Relaxed structures from a DFT study of an adatom of Hf on free-standing monolayer 2H-MoS2

They can include metastable forms and reference structures, such as a clean host or a free molecule. Learned potentials proposed many of the starting structures, and made any amorphous part.

A slab (HfMo36S72, charge -1, net moment 1 μB), relaxed in HSE06:
109
Lattice="18.902 0 0 -9.451 16.3696 0 0 0 19" pbc="T T F"
S 9.452 1.851 7.638
S -0.011 2.027 7.565
S -0.002 12.701 7.633
S -1.563 15.447 7.617
S 1.567 15.447 7.616
S 3.17 1.758 7.743
S 6.3 1.846 7.66
S 12.604 1.846 7.66
S 15.733 1.759 7.742
S -1.601 4.568 7.69
S 1.595 4.572 7.682
S 4.734 4.558 7.699
S 7.882 4.594 7.687
S 11.02 4.594 7.687
S 14.167 4.558 7.703
S -3.169 7.278 7.699
S -0.003 7.268 7.68
S 3.165 7.28 7.695
S 6.327 7.317 7.733
S 12.573 7.316 7.736
S -4.75 10.004 7.732
S -1.585 9.981 7.672
S 1.58 9.981 7.669
S 4.746 10.003 7.73
S -3.155 12.706 7.677
S 3.151 12.705 7.674
S -4.713 15.447 7.741
S 4.723 15.446 7.735
S 9.45 7.337 7.755
S 7.927 10.08 7.834
S 10.973 10.078 7.833
S -6.317 12.735 7.825
S 6.304 12.723 7.806
S -7.723 15.355 7.8
S 7.766 15.362 7.811
S 9.455 12.859 8.019
Mo 0.042 0.099 8.889
Mo 6.37 0.008 9.192
Mo 9.454 0.001 9.161
Mo 12.539 0.006 9.19
Mo 4.743 2.734 9.243
Mo 7.884 2.749 9.203
Mo 11.019 2.748 9.203
Mo 14.16 2.732 9.244
Mo 17.305 2.748 9.221
Mo 1.588 2.754 9.212
Mo -0.001 5.46 9.23
Mo 3.156 5.468 9.243
Mo 6.308 5.473 9.25
Mo 15.743 5.467 9.249
Mo -1.575 8.176 9.232
Mo 1.571 8.176 9.23
Mo -3.128 10.898 9.241
Mo -0.002 10.896 9.204
Mo 3.124 10.897 9.239
Mo -1.554 13.627 9.186
Mo 1.552 13.627 9.184
Mo 9.451 5.481 9.256
Mo 12.592 5.472 9.253
Mo -4.72 8.182 9.27
Mo 4.717 8.182 9.267
Mo 7.878 8.212 9.322
Mo 11.021 8.211 9.323
Mo -6.274 10.897 9.337
Mo 6.266 10.899 9.335
Mo -4.649 13.611 9.29
Mo 4.65 13.608 9.285
Mo 9.452 10.968 9.446
Mo -6.211 16.33 9.377
Mo 6.218 16.335 9.368
Mo 7.689 13.636 9.507
Mo -7.713 13.669 9.529
S 0.008 1.715 10.674
S 9.452 1.812 10.729
S 0 12.722 10.739
S -1.521 15.455 10.727
S 1.529 15.455 10.725
S 6.34 1.823 10.758
S 12.563 1.819 10.757
S 3.169 1.86 10.806
S 15.729 1.852 10.81
S -1.576 4.548 10.781
S 1.576 4.549 10.776
S 7.88 4.541 10.782
S 11.02 4.54 10.783
S 4.733 4.552 10.788
S 14.166 4.55 10.793
S -3.135 7.272 10.801
S -0.001 7.268 10.78
S 3.132 7.271 10.797
S 6.283 7.268 10.824
S 9.449 7.265 10.848
S 12.615 7.267 10.827
S -4.663 9.976 10.831
S -1.551 9.991 10.775
S 1.548 9.991 10.774
S 4.658 9.974 10.828
S -3.057 12.71 10.792
S 3.056 12.71 10.788
S -4.513 15.46 10.8
S 4.526 15.461 10.794
S 7.841 10 10.913
S 11.058 9.999 10.917
S -6.118 12.641 10.924
S 6.105 12.638 10.932
S 9.438 12.85 11.04
Hf 9.461 15.601 11.238
S -7.114 15.213 11.435
S 7.144 15.23 11.414

A slab (HfMo36S72, charge -1, net moment 1 μB), relaxed in HSE06:
109
Lattice="18.902 0 0 -9.451 16.3696 0 0 0 19" pbc="T T F"
S 0.007 1.885 6.637
S 15.744 1.884 6.638
S -7.807 15.435 6.612
S 4.656 15.436 6.613
S 7.875 15.479 6.596
S 3.158 1.844 6.699
S 6.304 1.838 6.716
S 9.447 1.838 6.716
S 12.593 1.845 6.699
S -1.576 4.572 6.7
S 1.587 4.561 6.715
S 4.73 4.571 6.723
S 7.876 4.572 6.726
S 11.021 4.571 6.723
S 14.164 4.56 6.716
S -3.153 7.285 6.718
S 0.002 7.285 6.718
S 3.155 7.292 6.724
S 6.303 7.299 6.726
S 9.448 7.299 6.726
S 12.596 7.291 6.725
S -4.721 10.006 6.713
S -1.576 10.005 6.714
S 1.57 10.006 6.712
S 4.73 10.022 6.71
S 7.876 10.029 6.711
S 11.022 10.022 6.711
S -6.28 12.726 6.685
S -3.143 12.734 6.705
S -0.008 12.734 6.704
S 3.129 12.726 6.685
S 6.304 12.753 6.663
S 9.447 12.753 6.663
S -4.704 15.47 6.694
S -1.576 15.471 6.71
S 1.553 15.47 6.694
Mo 0.05 0.002 8.082
Mo 15.701 0.001 8.083
Mo 3.155 0.007 8.22
Mo 12.596 0.007 8.219
Mo -1.575 2.732 8.209
Mo 1.578 2.728 8.244
Mo 14.173 2.728 8.245
Mo 6.305 10.957 8.243
Mo 9.446 10.956 8.243
Mo -4.72 13.65 8.242
Mo 1.569 13.65 8.242
Mo -7.868 13.658 8.204
Mo 4.717 13.658 8.204
Mo 7.876 13.718 8.186
Mo 6.302 0.011 8.256
Mo 9.449 0.011 8.256
Mo 4.727 2.744 8.26
Mo 7.876 2.746 8.267
Mo 11.024 2.744 8.261
Mo -3.152 5.462 8.259
Mo 0.001 5.462 8.259
Mo 3.153 5.472 8.271
Mo 6.301 5.479 8.274
Mo 9.45 5.479 8.274
Mo 12.599 5.472 8.271
Mo -4.725 8.195 8.268
Mo -1.575 8.19 8.265
Mo 1.574 8.195 8.267
Mo 4.728 8.211 8.269
Mo 7.876 8.217 8.269
Mo 11.023 8.211 8.269
Mo -6.297 10.926 8.251
Mo -3.149 10.92 8.259
Mo -0.002 10.92 8.259
Mo 3.146 10.926 8.251
Mo -1.576 13.649 8.255
S -7.936 15.464 9.738
S 4.783 15.463 9.738
S -0.034 1.754 9.774
S 3.148 1.811 9.787
S 6.298 1.828 9.808
S 9.452 1.828 9.808
S 12.603 1.81 9.787
S 15.787 1.752 9.774
S -1.575 4.529 9.786
S 1.573 4.542 9.803
S 14.179 4.542 9.803
S 4.725 4.559 9.817
S 7.875 4.565 9.819
S 11.026 4.559 9.817
S -3.15 7.278 9.812
S 0 7.278 9.812
S 3.153 7.296 9.816
S 6.302 7.306 9.818
S 9.449 7.306 9.818
S 12.598 7.295 9.817
S -4.728 10.02 9.808
S -1.575 10.013 9.809
S 1.577 10.02 9.807
S 4.736 10.049 9.802
S 11.015 10.048 9.802
S 7.875 10.059 9.8
S -3.154 12.744 9.8
S 0.003 12.744 9.8
S -6.312 12.755 9.778
S 3.161 12.755 9.778
S 6.327 12.833 9.764
S 9.424 12.833 9.765
S -4.741 15.469 9.789
S -1.576 15.468 9.803
S 1.589 15.469 9.789
Hf 7.881 16.067 10.407
S 7.884 15.057 12.404

A slab (HfMo36S72), relaxed in HSE06:
109
Lattice="18.902 0 0 -9.451 16.3696 0 0 0 19" pbc="T T F"
S 9.457 1.841 7.635
S 0.006 1.996 7.576
S 0.006 12.71 7.631
S -1.564 15.448 7.62
S 1.577 15.448 7.62
S 3.178 1.756 7.734
S 6.306 1.837 7.656
S 12.609 1.837 7.656
S 15.737 1.756 7.734
S 4.741 4.549 7.686
S 14.173 4.549 7.686
S -1.593 4.561 7.672
S 1.605 4.561 7.672
S 7.888 4.58 7.672
S 11.027 4.58 7.672
S -3.161 7.277 7.677
S 0.006 7.266 7.663
S 3.174 7.277 7.677
S 6.333 7.305 7.71
S 9.457 7.32 7.727
S 12.582 7.305 7.71
S -4.744 10.006 7.708
S -1.577 9.987 7.657
S 1.59 9.987 7.657
S 4.756 10.006 7.708
S -3.157 12.714 7.669
S 3.169 12.714 7.669
S -4.726 15.452 7.737
S 4.738 15.452 7.738
S 7.932 10.061 7.8
S 10.983 10.061 7.8
S -6.332 12.742 7.816
S 6.345 12.742 7.816
S -7.752 15.361 7.798
S 7.765 15.361 7.797
S 9.457 12.823 7.976
Mo 0.006 0.068 8.924
Mo 6.362 0.006 9.195
Mo 9.457 -0.002 9.164
Mo 12.553 0.006 9.195
Mo 1.613 2.75 9.213
Mo 4.75 2.729 9.237
Mo 7.89 2.741 9.197
Mo 11.025 2.741 9.197
Mo 14.165 2.729 9.237
Mo 17.302 2.75 9.213
Mo -3.152 5.466 9.228
Mo 0.006 5.456 9.215
Mo 3.165 5.466 9.228
Mo 6.315 5.466 9.234
Mo 9.457 5.471 9.238
Mo 12.599 5.466 9.234
Mo -4.716 8.181 9.246
Mo -1.568 8.176 9.213
Mo 1.581 8.176 9.213
Mo 4.729 8.181 9.245
Mo -3.128 10.9 9.225
Mo 0.006 10.898 9.193
Mo 3.141 10.9 9.225
Mo -1.554 13.629 9.184
Mo 1.567 13.629 9.184
Mo 7.887 8.199 9.295
Mo 11.028 8.199 9.295
Mo -6.276 10.89 9.309
Mo 6.289 10.89 9.309
Mo -4.663 13.616 9.279
Mo 4.676 13.616 9.279
Mo 9.457 10.946 9.418
Mo -6.23 16.337 9.371
Mo 6.243 16.337 9.371
Mo -7.774 13.667 9.496
Mo 7.787 13.667 9.496
S 0.006 1.773 10.678
S 9.457 1.811 10.728
S 0.006 12.721 10.734
S -1.524 15.453 10.729
S 1.537 15.453 10.729
S 6.345 1.822 10.757
S 12.569 1.822 10.757
S 3.182 1.858 10.805
S 15.732 1.858 10.805
S 7.887 4.539 10.77
S 11.028 4.539 10.77
S -1.574 4.557 10.766
S 1.587 4.557 10.766
S 4.742 4.554 10.777
S 14.172 4.554 10.777
S -3.131 7.273 10.779
S 0.006 7.27 10.761
S 3.144 7.273 10.779
S 6.294 7.263 10.803
S 9.457 7.257 10.824
S 12.621 7.263 10.803
S -4.666 9.975 10.808
S -1.548 9.991 10.759
S 1.561 9.991 10.759
S 4.679 9.975 10.808
S -3.068 12.709 10.782
S 3.081 12.709 10.782
S -4.533 15.457 10.799
S 4.546 15.457 10.799
S 7.85 9.982 10.889
S 11.065 9.981 10.889
S -6.152 12.639 10.886
S 6.165 12.639 10.886
S 9.457 12.788 11.029
Hf 9.457 15.743 11.33
S -7.154 15.181 11.424
S 7.166 15.181 11.424

A slab (HfMo36S72, charge -2), relaxed in HSE06:
109
Lattice="18.902 0 0 -9.451 16.3696 0 0 0 19" pbc="T T F"
S 6.284 1.819 7.385
S 9.46 1.811 7.363
S 12.637 1.798 7.41
S 4.713 4.548 7.419
S 11.038 4.543 7.363
S 7.869 4.551 7.375
S 14.199 4.599 7.379
S -3.13 7.283 7.4
S 0.014 7.266 7.436
S 3.155 7.273 7.439
S 6.294 7.286 7.419
S 9.442 7.289 7.385
S 12.605 7.306 7.363
S -4.727 10.018 7.381
S -1.567 9.999 7.396
S 1.59 9.996 7.436
S 11.015 10.029 7.403
S -3.163 12.726 7.381
S 0.004 12.711 7.4
S -6.335 12.752 7.432
S -1.6 15.442 7.363
S 1.541 15.414 7.379
S -4.753 15.457 7.402
S 3.122 1.822 7.463
S 15.831 1.914 7.489
S -1.542 4.542 7.479
S 1.571 4.521 7.479
S 4.746 10.02 7.479
S 7.859 10.026 7.463
S 3.171 12.706 7.479
S 4.683 15.344 7.489
S -0.009 1.767 7.605
S 6.342 12.765 7.605
S 9.398 12.783 7.553
S -7.946 15.48 7.553
S 7.713 15.554 7.908
Mo 7.882 2.722 8.912
Mo 11.031 2.725 8.914
Mo 14.196 2.824 8.948
Mo 6.307 5.453 8.947
Mo 9.459 5.454 8.912
Mo 12.598 5.497 8.909
Mo -4.723 8.202 8.926
Mo 11.034 8.191 8.926
Mo -6.29 10.911 8.949
Mo -3.151 10.913 8.933
Mo -4.718 13.633 8.949
Mo -1.589 13.63 8.926
Mo 3.077 16.305 8.948
Mo -3.151 16.36 8.925
Mo -0.037 16.353 8.908
Mo 4.739 2.729 8.965
Mo -3.148 5.493 8.971
Mo 0.01 5.481 9.016
Mo 3.162 5.459 8.99
Mo -1.574 8.2 8.959
Mo 1.578 8.183 8.984
Mo 4.729 8.174 8.99
Mo 7.881 8.173 8.966
Mo -0.012 10.904 8.959
Mo 3.135 10.892 9.016
Mo 9.473 10.887 9.003
Mo 1.545 13.621 8.971
Mo -6.267 16.364 9.003
Mo 15.325 0.246 9.083
Mo 1.597 2.732 9.064
Mo -1.52 2.804 9.104
Mo 6.309 10.892 9.064
Mo -7.849 13.626 9.058
Mo 4.688 13.556 9.105
Mo 0.074 0.004 9.224
Mo 7.91 13.575 9.224
S 9.457 1.813 10.45
S 11.034 4.545 10.45
S 6.334 1.809 10.476
S 12.585 1.828 10.48
S 4.756 4.544 10.513
S 7.9 4.533 10.466
S 14.137 4.621 10.495
S -3.164 7.312 10.499
S -0.006 7.311 10.534
S 3.154 7.273 10.535
S 6.318 7.25 10.513
S 9.476 7.251 10.476
S 12.603 7.29 10.469
S -4.714 10.001 10.484
S -1.592 10.013 10.502
S 1.541 9.991 10.534
S 11.067 9.965 10.506
S -6.24 12.697 10.533
S -3.142 12.724 10.484
S -0.039 12.725 10.498
S -4.672 15.445 10.505
S -1.587 15.451 10.469
S 1.491 15.458 10.495
S 3.216 1.817 10.557
S 1.602 4.583 10.569
S -1.574 4.657 10.587
S 7.91 9.947 10.557
S 4.708 9.962 10.569
S 9.56 12.596 10.629
S 3.056 12.675 10.587
S -7.704 15.434 10.629
S 0.052 1.879 10.674
S 15.737 2.079 10.73
S 6.274 12.657 10.675
S 4.493 15.342 10.73
S 8.473 15.115 11.166
Hf 6.524 16.241 11.637

A slab (HfMo36S72, charge -2, net moment 2 μB), relaxed in HSE06:
109
Lattice="18.902 0 0 -9.451 16.3696 0 0 0 19" pbc="T T F"
S 15.777 1.813 6.53
S -1.564 4.612 6.54
S 4.666 15.41 6.518
S 7.939 15.419 6.548
S 0.04 1.798 6.568
S 3.193 1.799 6.594
S 6.33 1.811 6.626
S 9.48 1.815 6.624
S 12.632 1.812 6.584
S 4.747 4.539 6.619
S 7.903 4.536 6.632
S 11.055 4.533 6.629
S 14.195 4.54 6.582
S 1.59 4.559 6.587
S -3.145 7.305 6.597
S 0.013 7.295 6.601
S 3.165 7.277 6.612
S 6.322 7.264 6.628
S 9.474 7.261 6.636
S 12.616 7.264 6.626
S -4.722 10.013 6.626
S -1.571 10.018 6.614
S 1.582 10.002 6.615
S 4.738 9.991 6.618
S 7.896 9.988 6.629
S 11.04 9.994 6.636
S -6.296 12.734 6.635
S -3.147 12.735 6.627
S -0.002 12.729 6.613
S 3.145 12.709 6.598
S 6.317 12.71 6.601
S 9.461 12.717 6.626
S 1.564 15.448 6.597
S -7.866 15.459 6.629
S -4.713 15.453 6.628
S -1.569 15.456 6.623
Mo -1.567 2.787 8.035
Mo 6.281 16.303 7.99
Mo 18.88 0.003 8.148
Mo 1.609 2.725 8.09
Mo 14.255 2.703 8.107
Mo -3.134 5.469 8.122
Mo -0.005 5.472 8.135
Mo 3.159 5.456 8.149
Mo 4.726 13.628 8.124
Mo 7.871 13.631 8.15
Mo 3.165 16.351 8.117
Mo 4.745 2.717 8.161
Mo 7.905 2.717 8.176
Mo 11.074 2.71 8.161
Mo 6.32 5.446 8.172
Mo 9.48 5.441 8.179
Mo 12.639 5.434 8.162
Mo -4.713 8.189 8.164
Mo -1.564 8.197 8.152
Mo 1.585 8.186 8.159
Mo 4.739 8.176 8.167
Mo 7.894 8.172 8.178
Mo 11.047 8.172 8.181
Mo -6.292 10.914 8.18
Mo -3.142 10.917 8.171
Mo 0.007 10.914 8.163
Mo 3.158 10.907 8.16
Mo 6.31 10.901 8.163
Mo 9.463 10.904 8.18
Mo -7.877 13.642 8.176
Mo -4.716 13.641 8.179
Mo -1.567 13.639 8.17
Mo 1.58 13.633 8.15
Mo -6.288 16.365 8.17
Mo -3.136 16.364 8.175
Mo 0.014 16.361 8.163
S 4.761 15.499 9.647
S 3.14 1.826 9.698
S 6.317 1.815 9.719
S 9.496 1.806 9.715
S 12.714 1.789 9.682
S -1.605 4.524 9.662
S 1.565 4.527 9.671
S 4.727 4.539 9.704
S 7.898 4.534 9.723
S 11.074 4.521 9.715
S 14.258 4.484 9.686
S -3.133 7.27 9.691
S 0.002 7.271 9.7
S 3.155 7.264 9.707
S 6.311 7.263 9.719
S 9.473 7.26 9.727
S 12.635 7.251 9.716
S -4.713 10.001 9.72
S -1.564 10.003 9.711
S 1.584 10.001 9.708
S 4.732 9.997 9.71
S 7.882 9.996 9.721
S 11.04 9.995 9.727
S -6.299 12.737 9.726
S -3.138 12.731 9.723
S 0.015 12.731 9.71
S 3.165 12.737 9.695
S 6.29 12.732 9.691
S 9.443 12.735 9.714
S -7.889 15.479 9.702
S -4.718 15.462 9.723
S -1.558 15.457 9.718
S 1.603 15.457 9.689
S 7.827 15.502 9.688
S -0.194 1.799 9.813
Hf 16.232 1.455 10.363
S 15.55 1.847 12.482

A slab (HfMo36S72, charge -2), relaxed in HSE06:
109
Lattice="18.902 0 0 -9.451 16.3696 0 0 0 19" pbc="T T F"
S -0.049 2.08 7.544
S 6.315 1.844 7.686
S 12.615 1.844 7.709
S 9.465 1.853 7.677
S -1.615 4.574 7.731
S 1.59 4.609 7.675
S 4.743 4.565 7.718
S 7.893 4.601 7.725
S 11.027 4.598 7.737
S -3.172 7.275 7.748
S -0.01 7.277 7.709
S 3.166 7.29 7.72
S -1.584 9.977 7.712
S 1.578 9.982 7.704
S -3.14 12.693 7.715
S 0.006 12.695 7.67
S 3.152 12.7 7.721
S -1.541 15.441 7.651
S 1.584 15.444 7.654
S 15.734 1.742 7.79
S 3.176 1.755 7.753
S 14.169 4.555 7.756
S 6.336 7.33 7.773
S 9.455 7.349 7.81
S 12.575 7.318 7.793
S -4.747 9.997 7.787
S 4.741 10.004 7.774
S 6.281 12.711 7.847
S -7.641 15.317 7.794
S -4.673 15.432 7.766
S 4.75 15.435 7.795
S 7.926 10.1 7.902
S 10.973 10.089 7.896
S -6.289 12.712 7.859
S 7.833 15.339 7.938
S 9.449 12.897 8.116
Mo 0.195 0.165 8.833
Mo 6.392 0.005 9.221
Mo 9.468 0 9.197
Mo 7.89 2.75 9.235
Mo 11.025 2.748 9.248
Mo 1.568 2.793 9.193
Mo 0 10.891 9.243
Mo -1.541 13.622 9.222
Mo 1.552 13.624 9.224
Mo 3.1 16.368 9.234
Mo 4.747 2.737 9.253
Mo 14.17 2.729 9.296
Mo 17.308 2.745 9.251
Mo -3.158 5.467 9.299
Mo 0.003 5.468 9.253
Mo 3.154 5.473 9.256
Mo 6.31 5.477 9.28
Mo 9.455 5.484 9.302
Mo 12.596 5.47 9.306
Mo -4.714 8.178 9.325
Mo -1.573 8.174 9.274
Mo 1.568 8.176 9.26
Mo 4.711 8.179 9.302
Mo -3.118 10.892 9.287
Mo 3.114 10.889 9.282
Mo -4.626 13.598 9.328
Mo 4.643 13.587 9.346
Mo 7.879 8.22 9.374
Mo 11.025 8.215 9.381
Mo -6.261 10.894 9.394
Mo 6.235 10.9 9.398
Mo -6.18 16.311 9.388
Mo 6.236 16.339 9.425
Mo 9.463 10.984 9.512
Mo 7.604 13.553 9.615
Mo -7.648 13.665 9.579
S 0.05 1.692 10.666
S 6.334 1.826 10.779
S 9.453 1.811 10.766
S 12.569 1.813 10.801
S 3.149 1.868 10.793
S -1.56 4.541 10.815
S 1.578 4.549 10.79
S 4.727 4.547 10.803
S 7.876 4.541 10.816
S 11.02 4.538 10.831
S 14.172 4.546 10.845
S 0.004 7.264 10.814
S 3.127 7.26 10.823
S -1.543 9.987 10.819
S 1.542 9.981 10.814
S -3.038 12.707 10.833
S 0.003 12.718 10.778
S 3.037 12.7 10.837
S -4.494 15.457 10.829
S -1.508 15.454 10.76
S 1.537 15.452 10.765
S 4.533 15.461 10.842
S 15.75 1.852 10.863
S -3.125 7.268 10.852
S 6.278 7.265 10.862
S 9.447 7.268 10.898
S 12.619 7.266 10.882
S -4.65 9.972 10.883
S 4.636 9.954 10.876
S 7.837 10.008 10.968
S 11.065 10.004 10.978
S -6.08 12.64 10.987
S 6.034 12.593 11.043
S 9.464 12.875 11.089
Hf 9.449 15.496 11.105
S -7.109 15.245 11.448
S 7.144 15.194 11.456

A slab (HfMo36S72, charge +2, net moment 2 μB), relaxed in rev-vdW-DF2:
109
Lattice="19.0201 0 0 -9.5101 16.4719 0 0 0 19" pbc="T T F"
S 3.158 1.829 7.333
S 6.336 1.829 7.281
S 9.514 1.829 7.281
S 12.692 1.829 7.332
S 1.578 4.567 7.332
S 4.751 4.574 7.28
S 7.925 4.575 7.262
S 11.099 4.574 7.28
S 14.273 4.567 7.332
S -3.166 7.299 7.313
S -0.003 7.299 7.313
S 3.166 7.32 7.281
S 6.339 7.323 7.262
S 9.511 7.323 7.262
S 12.684 7.32 7.28
S -4.757 10.066 7.287
S -1.585 10.059 7.29
S 1.587 10.066 7.287
S 4.755 10.072 7.281
S 7.925 10.073 7.281
S 11.095 10.072 7.281
S -6.358 12.827 7.314
S -3.178 12.817 7.291
S 0.007 12.817 7.291
S 3.188 12.827 7.313
S 6.345 12.824 7.333
S 9.506 12.824 7.333
S -4.777 15.566 7.313
S -1.585 15.56 7.287
S 1.607 15.566 7.313
S -1.585 4.525 7.399
S -7.97 15.584 7.4
S 4.8 15.584 7.399
S -0.017 1.821 7.463
S 15.868 1.821 7.463
S 7.925 15.577 7.463
Mo 7.925 2.751 8.84
Mo 6.345 5.495 8.835
Mo 9.505 5.495 8.834
Mo 4.759 8.235 8.841
Mo 7.925 8.231 8.835
Mo 11.091 8.235 8.84
Mo 3.178 0.006 8.918
Mo 6.343 0.005 8.86
Mo 9.507 0.005 8.86
Mo 12.671 0.006 8.917
Mo 1.638 2.777 8.937
Mo 4.773 2.754 8.866
Mo 11.077 2.754 8.865
Mo 14.213 2.777 8.937
Mo 0.009 5.496 8.917
Mo 3.186 5.503 8.866
Mo 12.665 5.503 8.865
Mo 15.841 5.496 8.917
Mo -1.585 8.236 8.872
Mo 1.59 8.238 8.86
Mo 14.261 8.238 8.86
Mo -3.171 10.982 8.855
Mo 0.001 10.982 8.855
Mo 3.172 10.978 8.86
Mo 6.338 10.963 8.866
Mo 9.513 10.963 8.866
Mo 12.678 10.978 8.86
Mo -4.756 13.728 8.873
Mo -1.585 13.729 8.855
Mo 1.586 13.728 8.873
Mo 4.755 13.718 8.918
Mo 7.925 13.667 8.938
Mo 11.095 13.718 8.918
Mo -0.001 0.001 9.034
Mo 15.851 0.001 9.034
Mo -1.585 2.745 9.034
S 6.363 1.838 10.424
S 9.487 1.838 10.424
S 4.784 4.593 10.424
S 7.925 4.583 10.405
S 11.066 4.593 10.423
S 3.187 7.338 10.424
S 6.346 7.318 10.405
S 9.504 7.318 10.405
S 12.663 7.338 10.423
S 4.75 10.044 10.424
S 7.925 10.033 10.424
S 11.101 10.044 10.424
S -4.754 10.067 10.426
S -1.585 10.075 10.428
S 1.584 10.067 10.426
S -3.163 12.808 10.428
S -0.007 12.808 10.428
S -1.585 15.557 10.426
S 3.249 1.845 10.476
S 12.601 1.845 10.476
S -1.585 4.644 10.517
S 1.636 4.638 10.476
S 14.214 4.638 10.475
S -3.18 7.352 10.45
S 0.01 7.353 10.451
S 6.312 12.737 10.477
S 9.538 12.737 10.477
S -6.318 12.788 10.451
S 3.148 12.788 10.451
S -7.867 15.525 10.518
S 4.697 15.525 10.517
S -4.723 15.551 10.451
S 1.553 15.552 10.451
S 0.179 1.935 10.642
S 15.671 1.935 10.642
S 7.925 15.352 10.641
Hf 17.434 0.916 11.738

A slab (HfMo36S72, charge +1, net moment 3 μB), relaxed in rev-vdW-DF2:
109
Lattice="19.0201 0 0 -9.5101 16.4719 0 0 0 19" pbc="T T F"
S 0.001 1.826 7.122
S 3.176 1.833 7.096
S 6.341 1.832 7.095
S 9.51 1.831 7.091
S 12.679 1.833 7.093
S 15.845 1.834 7.094
S -1.588 4.575 7.1
S 1.588 4.574 7.101
S 4.758 4.575 7.095
S 7.926 4.575 7.09
S 11.093 4.576 7.089
S 14.261 4.577 7.093
S -3.172 7.322 7.094
S -0.001 7.317 7.099
S 3.17 7.321 7.094
S 6.34 7.319 7.091
S 9.509 7.318 7.09
S 12.678 7.321 7.091
S -4.756 10.066 7.095
S -1.586 10.067 7.098
S 1.584 10.066 7.097
S 4.754 10.065 7.094
S 7.926 10.062 7.094
S 11.093 10.063 7.095
S -6.343 12.809 7.101
S -3.174 12.814 7.101
S -0.001 12.812 7.097
S 3.173 12.814 7.099
S 6.342 12.809 7.1
S 9.51 12.804 7.096
S -7.928 15.558 7.122
S -4.755 15.56 7.102
S -1.585 15.557 7.095
S 1.584 15.557 7.093
S 4.755 15.56 7.099
S 7.928 15.558 7.121
Mo 0 -0.001 8.686
Mo 3.181 0.018 8.675
Mo 6.345 0.003 8.665
Mo 9.51 0.002 8.662
Mo 12.675 0.003 8.663
Mo 15.839 0.018 8.673
Mo 1.607 2.746 8.674
Mo 4.762 2.749 8.668
Mo 7.928 2.747 8.661
Mo 11.093 2.748 8.66
Mo 14.259 2.75 8.666
Mo 17.414 2.746 8.673
Mo 0 5.486 8.669
Mo 3.175 5.493 8.665
Mo 6.344 5.491 8.661
Mo 9.51 5.49 8.659
Mo 12.676 5.492 8.66
Mo 15.844 5.494 8.663
Mo -1.587 8.235 8.665
Mo 1.586 8.235 8.665
Mo 4.756 8.234 8.662
Mo 7.925 8.231 8.661
Mo 11.093 8.232 8.661
Mo 14.262 8.235 8.662
Mo -3.172 10.981 8.666
Mo 0 10.981 8.666
Mo 3.171 10.981 8.665
Mo 6.34 10.974 8.664
Mo 9.509 10.973 8.668
Mo 12.678 10.974 8.665
Mo -4.76 13.728 8.671
Mo -1.585 13.728 8.666
Mo 1.585 13.728 8.665
Mo 4.759 13.729 8.669
Mo 7.935 13.707 8.674
Mo 11.085 13.707 8.675
S 6.35 1.834 10.233
S 9.511 1.833 10.229
S 12.671 1.834 10.231
S 15.831 1.841 10.249
S -1.596 4.588 10.236
S 1.595 4.587 10.237
S 4.763 4.582 10.233
S 7.928 4.576 10.229
S 11.092 4.576 10.229
S 14.256 4.582 10.231
S -3.174 7.323 10.232
S -0.001 7.321 10.233
S 3.173 7.323 10.232
S 6.342 7.319 10.23
S 9.509 7.316 10.229
S 12.677 7.319 10.23
S -4.756 10.061 10.233
S -1.586 10.066 10.234
S 1.585 10.066 10.234
S 4.754 10.061 10.232
S 7.923 10.055 10.233
S 11.095 10.055 10.233
S -6.335 12.795 10.238
S -3.17 12.811 10.235
S 0 12.812 10.234
S 3.17 12.812 10.233
S 6.334 12.796 10.236
S -4.739 15.56 10.238
S -1.581 15.559 10.233
S 1.581 15.559 10.232
S 4.739 15.56 10.235
S 3.189 1.841 10.251
S -0.001 1.856 10.274
S 9.509 12.79 10.25
S -7.903 15.543 10.273
S 7.902 15.544 10.272
Hf 9.509 16.47 11.911
